Relaxed structures from a DFT study of HfCp(NMe2)3 adsorbed on bare Cu(111)

They can include metastable forms and reference structures, such as a clean host or a free molecule. Learned potentials proposed many of the starting structures, and made any amorphous part.

A slab (C11Cu108H23HfN3), relaxed in r2SCAN+rVV10 with the first 54 atoms held:
146
Lattice="13.0813 0 0 -6.5407 11.3288 0 0 0 30" pbc="T T F"
Cu 2.907 0 5
Cu 7.267 0 5
Cu 11.628 0 5
Cu 0.727 1.259 5
Cu 5.087 1.259 5
Cu 9.448 1.259 5
Cu -1.454 2.518 5
Cu 2.907 2.518 5
Cu 7.267 2.518 5
Cu 0.727 3.776 5
Cu 5.087 3.776 5
Cu 9.448 3.776 5
Cu -1.454 5.035 5
Cu 2.907 5.035 5
Cu 7.267 5.035 5
Cu -3.634 6.294 5
Cu 0.727 6.294 5
Cu 5.087 6.294 5
Cu -1.454 7.553 5
Cu 2.907 7.553 5
Cu 7.267 7.553 5
Cu -3.634 8.811 5
Cu 0.727 8.811 5
Cu 5.087 8.811 5
Cu -5.814 10.07 5
Cu -1.454 10.07 5
Cu 2.907 10.07 5
Cu 1.454 0 7.056
Cu 5.814 0 7.056
Cu 10.174 0 7.056
Cu -0.727 1.259 7.056
Cu 3.634 1.259 7.056
Cu 7.994 1.259 7.056
Cu 1.454 2.518 7.056
Cu 5.814 2.518 7.056
Cu 10.174 2.518 7.056
Cu -0.727 3.776 7.056
Cu 3.634 3.776 7.056
Cu 7.994 3.776 7.056
Cu -2.907 5.035 7.056
Cu 1.454 5.035 7.056
Cu 5.814 5.035 7.056
Cu -0.727 6.294 7.056
Cu 3.634 6.294 7.056
Cu 7.994 6.294 7.056
Cu -2.907 7.553 7.056
Cu 1.454 7.553 7.056
Cu 5.814 7.553 7.056
Cu -5.087 8.811 7.056
Cu -0.727 8.811 7.056
Cu 3.634 8.811 7.056
Cu -2.907 10.07 7.056
Cu 1.454 10.07 7.056
Cu 5.814 10.07 7.056
Cu 0.006 0.018 9.126
Cu 2.137 1.247 9.128
Cu 6.536 1.245 9.09
Cu 10.914 1.274 9.126
Cu 4.347 2.505 9.085
Cu 8.713 2.505 9.082
Cu 10.912 3.733 9.127
Cu 2.139 3.759 9.128
Cu 6.537 3.764 9.09
Cu 0.007 4.99 9.127
Cu 4.36 5.017 9.08
Cu 8.715 5.028 9.082
Cu -2.184 6.275 9.084
Cu 2.174 6.281 9.078
Cu 6.533 6.279 9.088
Cu -0.014 7.542 9.08
Cu 4.352 7.535 9.087
Cu 8.712 7.541 9.09
Cu -2.187 8.802 9.089
Cu 2.171 8.796 9.088
Cu 6.526 8.794 9.079
Cu -4.367 10.057 9.081
Cu -0.007 10.056 9.088
Cu 4.356 10.061 9.081
Cu -2.182 11.32 9.082
Cu 2.174 11.309 9.081
Cu -0.008 2.503 9.397
Cu 5.084 1.238 11.124
Cu 9.401 1.228 11.078
Cu 2.916 2.494 11.094
Cu 7.243 2.498 11.128
Cu 5.085 3.755 11.121
Cu 9.403 3.769 11.083
Cu -1.475 5.028 11.091
Cu 2.927 5.042 11.074
Cu 7.248 5.019 11.131
Cu 0.725 6.314 11.072
Cu 5.086 6.281 11.128
Cu 9.434 6.28 11.123
Cu -1.469 7.539 11.119
Cu 2.904 7.547 11.126
Cu 7.257 7.521 11.126
Cu -3.636 8.779 11.126
Cu 0.718 8.804 11.127
Cu 5.071 8.785 11.116
Cu -1.455 10.044 11.131
Cu 2.893 10.044 11.121
Cu 7.266 10.011 11.07
Cu -3.615 11.285 11.082
Cu 0.707 11.304 11.127
Cu 5.066 11.297 11.085
Cu 0.739 1.203 11.481
Cu 11.577 2.499 11.485
Cu 0.74 3.791 11.478
H 9.292 1.314 13.32
H 2.915 5.175 13.348
H 0.889 6.367 13.325
H -5.726 9.938 13.292
H 9.308 3.699 13.381
H -3.674 11.098 13.39
N 0.975 0.694 13.63
N 1.015 4.271 13.604
H -0.656 5.585 13.635
H 5.822 10.734 13.624
N 11.022 2.486 13.666
H 2.975 3.452 13.694
H 10.717 0.379 13.76
H 2.947 1.471 13.83
H -2.327 4.592 13.836
C 2.439 4.371 13.934
C 0.401 5.566 13.905
C 6.877 10.732 13.893
C 2.386 0.552 14
C 10.194 1.314 13.956
C 10.216 3.66 14.005
Hf -0.007 2.494 14.179
H 6.983 10.43 14.943
H 9.843 1.324 14.996
H 2.595 4.612 14.994
H 0.505 5.834 14.965
H 2.488 0.253 15.053
H 9.885 3.616 15.053
H 2.347 2.256 16.371
C 1.276 2.39 16.398
C 0.596 3.623 16.424
H 1.058 4.596 16.429
H 0.504 0.306 16.491
C 0.304 1.364 16.453
H 11.173 1.441 16.546
C -0.969 1.964 16.482
C -0.788 3.371 16.454
H -1.566 4.118 16.487

A slab (C11Cu108H23HfN3), relaxed in r2SCAN+rVV10 with the first 54 atoms held:
146
Lattice="13.0813 0 0 -6.5407 11.3288 0 0 0 30" pbc="T T F"
Cu 2.907 0 5
Cu 7.267 0 5
Cu 11.628 0 5
Cu 0.727 1.259 5
Cu 5.087 1.259 5
Cu 9.448 1.259 5
Cu -1.454 2.518 5
Cu 2.907 2.518 5
Cu 7.267 2.518 5
Cu 0.727 3.776 5
Cu 5.087 3.776 5
Cu 9.448 3.776 5
Cu -1.454 5.035 5
Cu 2.907 5.035 5
Cu 7.267 5.035 5
Cu -3.634 6.294 5
Cu 0.727 6.294 5
Cu 5.087 6.294 5
Cu -1.454 7.553 5
Cu 2.907 7.553 5
Cu 7.267 7.553 5
Cu -3.634 8.811 5
Cu 0.727 8.811 5
Cu 5.087 8.811 5
Cu -5.814 10.07 5
Cu -1.454 10.07 5
Cu 2.907 10.07 5
Cu 1.454 0 7.056
Cu 5.814 0 7.056
Cu 10.174 0 7.056
Cu -0.727 1.259 7.056
Cu 3.634 1.259 7.056
Cu 7.994 1.259 7.056
Cu 1.454 2.518 7.056
Cu 5.814 2.518 7.056
Cu 10.174 2.518 7.056
Cu -0.727 3.776 7.056
Cu 3.634 3.776 7.056
Cu 7.994 3.776 7.056
Cu -2.907 5.035 7.056
Cu 1.454 5.035 7.056
Cu 5.814 5.035 7.056
Cu -0.727 6.294 7.056
Cu 3.634 6.294 7.056
Cu 7.994 6.294 7.056
Cu -2.907 7.553 7.056
Cu 1.454 7.553 7.056
Cu 5.814 7.553 7.056
Cu -5.087 8.811 7.056
Cu -0.727 8.811 7.056
Cu 3.634 8.811 7.056
Cu -2.907 10.07 7.056
Cu 1.454 10.07 7.056
Cu 5.814 10.07 7.056
Cu 2.17 1.249 9.085
Cu 6.529 1.243 9.091
Cu 10.888 1.243 9.082
Cu -0.009 2.509 9.08
Cu 4.353 2.508 9.091
Cu 8.712 2.498 9.081
Cu -2.169 3.795 9.13
Cu 2.167 3.766 9.08
Cu 6.536 3.761 9.09
Cu 4.358 5.025 9.081
Cu 8.718 5.023 9.078
Cu 2.138 6.281 9.127
Cu 6.537 6.281 9.083
Cu 4.359 7.539 9.082
Cu 8.718 7.539 9.078
Cu -2.17 8.769 9.129
Cu 2.169 8.799 9.08
Cu 6.536 8.802 9.091
Cu -4.369 10.064 9.082
Cu -0.007 10.055 9.08
Cu 4.352 10.055 9.091
Cu -2.192 11.32 9.083
Cu 2.17 11.314 9.085
Cu 6.529 11.319 9.092
Cu -0.021 5.049 9.213
Cu -2.156 6.282 9.21
Cu -0.021 7.516 9.212
Cu 0.722 1.226 11.128
Cu 5.076 1.25 11.132
Cu 9.434 1.236 11.123
Cu 2.904 2.483 11.121
Cu 7.248 2.494 11.129
Cu 11.622 2.465 11.084
Cu 0.732 3.717 11.102
Cu 9.404 3.743 11.074
Cu 5.086 3.752 11.131
Cu 2.925 4.993 11.073
Cu 7.238 5.017 11.12
Cu 5.083 6.275 11.12
Cu 9.395 6.276 11.094
Cu 7.238 7.534 11.12
Cu 2.926 7.558 11.074
Cu -3.679 8.809 11.076
Cu 0.736 8.836 11.104
Cu 5.085 8.8 11.129
Cu -1.458 10.089 11.083
Cu 2.905 10.07 11.124
Cu 7.246 10.058 11.131
Cu -3.648 11.316 11.122
Cu 0.724 11.327 11.128
Cu 5.076 11.303 11.132
Cu -1.479 4.992 11.437
Cu 0.745 6.278 11.431
Cu -1.477 7.566 11.434
H 9.4 3.635 13.294
H 3.026 5.08 13.301
H 3.05 7.434 13.313
H -3.654 8.962 13.276
H 11.436 2.433 13.397
H -1.599 10.139 13.385
H 1.563 4.165 13.647
N 1.299 6.273 13.593
N -1.781 8.044 13.647
N -1.796 4.53 13.655
H 9.32 5.35 13.68
H -3.757 7.252 13.686
H 1.606 8.376 13.662
H -0.099 9.337 13.834
H -0.135 3.212 13.854
C 9.85 4.428 13.916
C 2.095 5.084 13.896
C 2.118 7.445 13.906
C -3.214 8.169 13.908
C -1.213 3.237 14.015
C -1.176 9.329 14.002
Hf -0.742 6.284 14.183
H -3.411 8.462 14.948
H 9.65 4.152 14.96
H 2.396 5.05 14.951
H 2.416 7.465 14.963
H -1.429 2.99 15.064
H -1.382 9.581 15.052
H 0.027 4.116 16.439
C -0.291 5.146 16.433
H 1.632 6.247 16.422
C 0.555 6.271 16.421
C -0.241 7.432 16.42
H 0.122 8.448 16.414
H -2.516 5.008 16.532
C -1.628 5.616 16.475
C -1.596 7.024 16.468
H -2.453 7.675 16.517

A slab (C11Cu108H23HfN3), relaxed in r2SCAN+rVV10 with the first 54 atoms held:
146
Lattice="13.0813 0 0 -6.5407 11.3288 0 0 0 30" pbc="T T F"
Cu 2.907 0 5
Cu 7.267 0 5
Cu 11.628 0 5
Cu 0.727 1.259 5
Cu 5.087 1.259 5
Cu 9.448 1.259 5
Cu -1.454 2.518 5
Cu 2.907 2.518 5
Cu 7.267 2.518 5
Cu 0.727 3.776 5
Cu 5.087 3.776 5
Cu 9.448 3.776 5
Cu -1.454 5.035 5
Cu 2.907 5.035 5
Cu 7.267 5.035 5
Cu -3.634 6.294 5
Cu 0.727 6.294 5
Cu 5.087 6.294 5
Cu -1.454 7.553 5
Cu 2.907 7.553 5
Cu 7.267 7.553 5
Cu -3.634 8.811 5
Cu 0.727 8.811 5
Cu 5.087 8.811 5
Cu -5.814 10.07 5
Cu -1.454 10.07 5
Cu 2.907 10.07 5
Cu 1.454 0 7.056
Cu 5.814 0 7.056
Cu 10.174 0 7.056
Cu -0.727 1.259 7.056
Cu 3.634 1.259 7.056
Cu 7.994 1.259 7.056
Cu 1.454 2.518 7.056
Cu 5.814 2.518 7.056
Cu 10.174 2.518 7.056
Cu -0.727 3.776 7.056
Cu 3.634 3.776 7.056
Cu 7.994 3.776 7.056
Cu -2.907 5.035 7.056
Cu 1.454 5.035 7.056
Cu 5.814 5.035 7.056
Cu -0.727 6.294 7.056
Cu 3.634 6.294 7.056
Cu 7.994 6.294 7.056
Cu -2.907 7.553 7.056
Cu 1.454 7.553 7.056
Cu 5.814 7.553 7.056
Cu -5.087 8.811 7.056
Cu -0.727 8.811 7.056
Cu 3.634 8.811 7.056
Cu -2.907 10.07 7.056
Cu 1.454 10.07 7.056
Cu 5.814 10.07 7.056
Cu 2.167 1.25 9.109
Cu 6.535 1.246 9.099
Cu 10.892 1.244 9.093
Cu -0.004 2.502 9.11
Cu 4.354 2.504 9.099
Cu 8.713 2.507 9.098
Cu 2.173 3.764 9.101
Cu 6.534 3.763 9.097
Cu 10.892 3.766 9.095
Cu -0.008 5.024 9.099
Cu 4.354 5.02 9.096
Cu 8.712 5.023 9.098
Cu -2.189 6.285 9.096
Cu 2.172 6.282 9.098
Cu 6.532 6.281 9.1
Cu -0.007 7.543 9.097
Cu 4.353 7.538 9.096
Cu 8.713 7.54 9.102
Cu -2.187 8.801 9.099
Cu 2.172 8.797 9.098
Cu 6.536 8.803 9.112
Cu -4.374 10.056 9.109
Cu -0.006 10.058 9.098
Cu 4.351 10.059 9.094
Cu -2.188 11.317 9.097
Cu 2.171 11.316 9.097
Cu 6.534 11.317 9.107
Cu 5.082 1.239 11.136
Cu 9.43 1.24 11.131
Cu 2.905 2.504 11.136
Cu 7.256 2.498 11.14
Cu 11.604 2.498 11.12
Cu 0.714 3.768 11.133
Cu 5.081 3.761 11.136
Cu 9.434 3.756 11.14
Cu -1.472 5.019 11.131
Cu 2.9 5.025 11.133
Cu 7.256 5.012 11.136
Cu 0.716 6.283 11.134
Cu 5.072 6.274 11.135
Cu 9.438 6.27 11.136
Cu -1.46 7.532 11.136
Cu 2.895 7.536 11.142
Cu 7.254 7.528 11.136
Cu -3.637 8.79 11.134
Cu 0.716 8.794 11.141
Cu 5.063 8.793 11.124
Cu -1.459 10.054 11.134
Cu 2.89 10.051 11.133
Cu -3.638 11.313 11.125
Cu 0.716 11.31 11.141
Cu 5.069 11.31 11.134
Cu 0.708 1.232 11.174
Cu 7.247 10.066 11.175
H 2.757 2.448 13.332
H 0.701 3.659 13.274
H 7.28 7.772 13.309
H -3.774 8.996 13.317
H 10.763 1.372 13.726
H 4.242 10.032 13.739
H -0.732 3.061 14.125
C 0.351 3.149 14.203
C 6.937 8.294 14.233
H 5.851 8.357 14.175
C 2.431 2.058 14.323
C -4.088 9.437 14.291
N 0.997 1.873 14.366
N -5.525 9.588 14.354
H -3.565 10.391 14.386
H 2.976 1.128 14.494
C 10.975 0.749 14.585
C 4.444 10.666 14.592
H 0.6 3.844 15.021
Hf 0.287 0.061 15.098
H 2.77 2.796 15.066
H 7.215 7.625 15.064
H -3.711 8.757 15.07
C 11.29 1.196 15.892
C 4.765 10.237 15.903
H 11.373 2.224 16.211
H 4.863 9.212 16.232
C 11.487 0.057 16.709
N 1.458 0.065 16.771
H 1.473 2.156 16.987
H -5.044 9.302 16.98
C 1.669 1.254 17.571
C -4.86 10.204 17.567
H 11.745 0.063 17.757
H 2.703 1.307 17.939
H -3.826 10.162 17.938
H 1.012 1.276 18.456
H -5.519 10.172 18.451

The free adsorbate (C11H23HfN3), relaxed in r2SCAN+rVV10:
38
C11H23HfN3
Hf 0.016 0.044 0.308
C -0.607 1.072 2.515
C -0.939 -0.302 2.628
C 0.261 -1.042 2.612
C 1.338 -0.128 2.489
C 0.801 1.178 2.441
H -1.312 1.89 2.494
H -1.938 -0.705 2.699
H 0.344 -2.117 2.663
H 2.387 -0.379 2.441
H 1.365 2.092 2.337
C 0.718 -1.889 -1.831
N 1.037 -1.555 -0.45
C 2.006 -2.492 0.068
H 1.615 -1.854 -2.466
H 0.3 -2.904 -1.913
H -0.015 -1.193 -2.245
H 2.258 -2.271 1.104
H 1.63 -3.526 0.023
H 2.938 -2.468 -0.516
C 0.326 2.987 -0.446
N 0.746 1.633 -0.736
C 1.794 1.617 -1.734
H -0.474 3.002 0.3
H 1.155 3.604 -0.064
H -0.062 3.488 -1.346
H 2.674 2.19 -1.406
H 2.115 0.595 -1.937
H 1.453 2.064 -2.68
C -2.543 0.748 -1.398
N -1.843 -0.161 -0.519
C -2.663 -1.308 -0.191
H -3.465 1.139 -0.938
H -1.907 1.595 -1.658
H -2.842 0.251 -2.334
H -2.111 -2.02 0.429
H -2.98 -1.846 -1.097
H -3.578 -1.027 0.355

A slab (C11Cu108H23HfN3), relaxed in rev-vdW-DF2 with the first 54 atoms held:
146
Lattice="13.2553 0 0 -6.6277 11.4794 0 0 0 30.399" pbc="T T F"
Cu 2.946 0 5.066
Cu 7.364 0 5.066
Cu 11.783 0 5.066
Cu 0.737 1.276 5.066
Cu 5.155 1.276 5.066
Cu 9.574 1.276 5.066
Cu -1.473 2.551 5.066
Cu 2.946 2.551 5.066
Cu 7.364 2.551 5.066
Cu 0.737 3.826 5.066
Cu 5.155 3.826 5.066
Cu 9.574 3.826 5.066
Cu -1.473 5.102 5.066
Cu 2.946 5.102 5.066
Cu 7.364 5.102 5.066
Cu -3.682 6.378 5.066
Cu 0.737 6.378 5.066
Cu 5.155 6.378 5.066
Cu -1.473 7.654 5.066
Cu 2.946 7.654 5.066
Cu 7.364 7.654 5.066
Cu -3.682 8.928 5.066
Cu 0.737 8.928 5.066
Cu 5.155 8.928 5.066
Cu -5.891 10.204 5.066
Cu -1.473 10.204 5.066
Cu 2.946 10.204 5.066
Cu 1.473 0 7.15
Cu 5.891 0 7.15
Cu 10.309 0 7.15
Cu -0.737 1.276 7.15
Cu 3.682 1.276 7.15
Cu 8.1 1.276 7.15
Cu 1.473 2.551 7.15
Cu 5.891 2.551 7.15
Cu 10.309 2.551 7.15
Cu -0.737 3.826 7.15
Cu 3.682 3.826 7.15
Cu 8.1 3.826 7.15
Cu -2.946 5.102 7.15
Cu 1.473 5.102 7.15
Cu 5.891 5.102 7.15
Cu -0.737 6.378 7.15
Cu 3.682 6.378 7.15
Cu 8.1 6.378 7.15
Cu -2.946 7.654 7.15
Cu 1.473 7.654 7.15
Cu 5.891 7.654 7.15
Cu -5.155 8.928 7.15
Cu -0.737 8.928 7.15
Cu 3.682 8.928 7.15
Cu -2.946 10.204 7.15
Cu 1.473 10.204 7.15
Cu 5.891 10.204 7.15
Cu 0.004 0.019 9.248
Cu 2.161 1.262 9.241
Cu 6.62 1.258 9.209
Cu 11.063 1.288 9.248
Cu 4.401 2.534 9.203
Cu 8.827 2.533 9.195
Cu 2.162 3.805 9.241
Cu 6.62 3.81 9.21
Cu 11.06 3.779 9.244
Cu 0.005 5.051 9.244
Cu 4.415 5.081 9.199
Cu 8.828 5.093 9.198
Cu -2.215 6.354 9.204
Cu 2.199 6.363 9.196
Cu 6.617 6.361 9.21
Cu -0.017 7.638 9.201
Cu 4.407 7.635 9.21
Cu 8.825 7.638 9.209
Cu -2.22 8.912 9.211
Cu 2.198 8.909 9.209
Cu 6.61 8.909 9.2
Cu -4.43 10.185 9.197
Cu -0.01 10.185 9.21
Cu 4.412 10.193 9.202
Cu -2.214 11.466 9.199
Cu 2.201 11.454 9.198
Cu -0.009 2.535 9.549
Cu 9.525 1.239 11.214
Cu 2.937 2.525 11.234
Cu 9.525 3.811 11.214
Cu -1.489 5.088 11.241
Cu 2.954 5.1 11.216
Cu 0.729 6.383 11.225
Cu 7.355 10.146 11.225
Cu -3.674 11.429 11.216
Cu 5.136 11.439 11.243
Cu 5.144 1.25 11.269
Cu 7.336 2.524 11.276
Cu 5.144 3.798 11.27
Cu 7.339 5.08 11.28
Cu 5.147 6.357 11.28
Cu 9.556 6.357 11.269
Cu -1.491 7.63 11.276
Cu 2.936 7.637 11.279
Cu 7.349 7.619 11.28
Cu -3.692 8.891 11.278
Cu 0.722 8.91 11.281
Cu 5.137 8.899 11.276
Cu -1.481 10.171 11.28
Cu 2.929 10.172 11.271
Cu 0.712 11.448 11.278
Cu 0.736 1.217 11.663
Cu 11.734 2.525 11.658
Cu 0.74 3.834 11.67
H 9.442 1.363 13.526
H 9.464 3.734 13.512
H 2.94 5.184 13.505
H -3.712 11.325 13.493
H 0.892 6.4 13.603
H -5.777 10.137 13.594
N 11.193 2.534 13.831
H 10.895 0.42 13.891
N 1.034 0.758 13.884
H 3.014 1.565 13.913
H 3.016 3.468 13.94
N 1.045 4.298 13.891
H -2.323 4.653 13.885
C 2.474 0.637 14.137
C 10.371 1.354 14.133
C 10.39 3.728 14.126
H -0.632 5.617 14.052
H 5.97 10.941 14.058
C 2.485 4.404 14.152
C 0.451 5.598 14.23
C -6.201 10.945 14.226
Hf -0.01 2.53 14.42
H 2.679 0.341 15.184
H 10.061 1.33 15.196
H 10.074 3.76 15.186
H 2.684 4.707 15.198
H 0.653 5.86 15.287
H -5.994 10.678 15.282
H 12.409 0.352 16.665
C -0.493 1.38 16.665
C 0.862 1.807 16.71
C -1.307 2.536 16.661
H 10.863 2.547 16.664
C 0.876 3.22 16.714
C -0.47 3.675 16.67
H -0.803 4.71 16.675
H 1.734 1.163 16.764
H 1.762 3.846 16.77

A slab (C11Cu108H23HfN3), relaxed in vdW-DF2 with the first 54 atoms held:
146
Lattice="13.7917 0 0 -6.8958 11.9439 0 0 0 31.629" pbc="T T F"
Cu 3.065 0 5.271
Cu 7.662 0 5.271
Cu 12.259 0 5.271
Cu 0.766 1.327 5.271
Cu 5.363 1.327 5.271
Cu 9.961 1.327 5.271
Cu -1.533 2.655 5.271
Cu 3.065 2.655 5.271
Cu 7.662 2.655 5.271
Cu 0.767 3.981 5.271
Cu 5.363 3.981 5.271
Cu 9.961 3.981 5.271
Cu -1.533 5.308 5.271
Cu 3.065 5.308 5.271
Cu 7.662 5.308 5.271
Cu -3.831 6.636 5.271
Cu 0.766 6.636 5.271
Cu 5.363 6.636 5.271
Cu -1.533 7.963 5.271
Cu 3.065 7.963 5.271
Cu 7.662 7.963 5.271
Cu -3.831 9.289 5.271
Cu 0.767 9.289 5.271
Cu 5.363 9.289 5.271
Cu -6.13 10.617 5.271
Cu -1.533 10.617 5.271
Cu 3.065 10.617 5.271
Cu 1.533 0 7.439
Cu 6.13 0 7.439
Cu 10.726 0 7.439
Cu -0.766 1.327 7.439
Cu 3.831 1.327 7.439
Cu 8.428 1.327 7.439
Cu 1.533 2.655 7.439
Cu 6.13 2.655 7.439
Cu 10.726 2.655 7.439
Cu -0.766 3.981 7.439
Cu 3.831 3.981 7.439
Cu 8.428 3.981 7.439
Cu -3.065 5.308 7.439
Cu 1.533 5.308 7.439
Cu 6.13 5.308 7.439
Cu -0.767 6.636 7.439
Cu 3.831 6.636 7.439
Cu 8.428 6.636 7.439
Cu -3.065 7.963 7.439
Cu 1.533 7.963 7.439
Cu 6.13 7.963 7.439
Cu -5.363 9.289 7.439
Cu -0.767 9.289 7.439
Cu 3.831 9.289 7.439
Cu -3.065 10.617 7.439
Cu 1.533 10.617 7.439
Cu 6.13 10.617 7.439
Cu 2.284 1.296 9.586
Cu 6.88 1.298 9.59
Cu 11.473 1.299 9.586
Cu -0.016 2.626 9.583
Cu 4.585 2.626 9.588
Cu 9.177 2.625 9.59
Cu 2.283 3.953 9.589
Cu 6.882 3.953 9.589
Cu 11.476 3.954 9.588
Cu -0.014 5.283 9.586
Cu 4.582 5.28 9.591
Cu 9.178 5.281 9.59
Cu -2.317 6.611 9.587
Cu 2.282 6.609 9.591
Cu 6.879 6.608 9.589
Cu -0.017 7.937 9.59
Cu 4.58 7.932 9.589
Cu 9.177 7.937 9.589
Cu -2.315 9.263 9.591
Cu 2.281 9.261 9.591
Cu 6.878 9.261 9.59
Cu -4.612 10.589 9.59
Cu -0.016 10.589 9.591
Cu 4.579 10.585 9.587
Cu -2.313 11.916 9.59
Cu 2.281 11.914 9.59
Cu 6.879 11.915 9.588
Cu 0.747 1.293 11.738
Cu 3.045 2.606 11.734
Cu 12.24 2.603 11.739
Cu 0.731 3.939 11.738
Cu 5.341 3.938 11.748
Cu 9.934 3.937 11.744
Cu -1.554 5.274 11.733
Cu 3.039 5.269 11.745
Cu 9.935 6.596 11.746
Cu 5.337 9.246 11.748
Cu 7.64 10.574 11.744
Cu 5.331 11.901 11.733
Cu 5.34 1.284 11.755
Cu 9.933 1.282 11.753
Cu 7.637 2.611 11.752
Cu 7.637 5.267 11.752
Cu 0.74 6.597 11.753
Cu 5.339 6.593 11.752
Cu -1.558 7.922 11.753
Cu 3.04 7.921 11.753
Cu 7.637 7.921 11.752
Cu -3.855 9.248 11.753
Cu 0.741 9.248 11.754
Cu -1.557 10.575 11.754
Cu 3.039 10.573 11.755
Cu -3.852 11.901 11.753
Cu 0.741 11.901 11.754
H 10.668 3.788 14.274
H 2.48 4.672 14.278
H -6.394 11.337 14.303
H 12.792 0.116 14.888
H 2.596 3.034 14.933
H -1.758 4.717 14.903
H 10.251 1.512 15.099
H 0.685 6.185 15.087
H 2.668 0.165 15.21
C 11.249 4.013 15.185
C 2.379 4.07 15.198
C 6.887 11.728 15.199
N 0.753 0.887 15.799
N 11.819 2.789 15.761
N 1.031 4.197 15.766
H 3.154 4.427 15.897
H 10.559 4.515 15.885
H 6.775 10.88 15.896
C 10.755 1.808 16.032
C 0.714 5.61 16.026
C 2.121 0.449 16.122
H 11.16 0.901 16.488
H -0.263 5.715 16.506
H 2.687 1.248 16.609
Hf -0.068 2.63 16.595
H 9.986 2.214 16.708
H 1.463 6.083 16.681
H -4.775 11.52 16.794
C 0.171 1.452 18.941
H 11.729 1.515 18.947
C -1.122 2.043 18.929
H 2.208 2.38 18.942
C 1.135 2.501 18.927
C -0.959 3.462 18.921
C 0.434 3.743 18.924
H -1.756 4.191 18.923
H 0.885 4.723 18.926
H 0.385 0.395 18.954
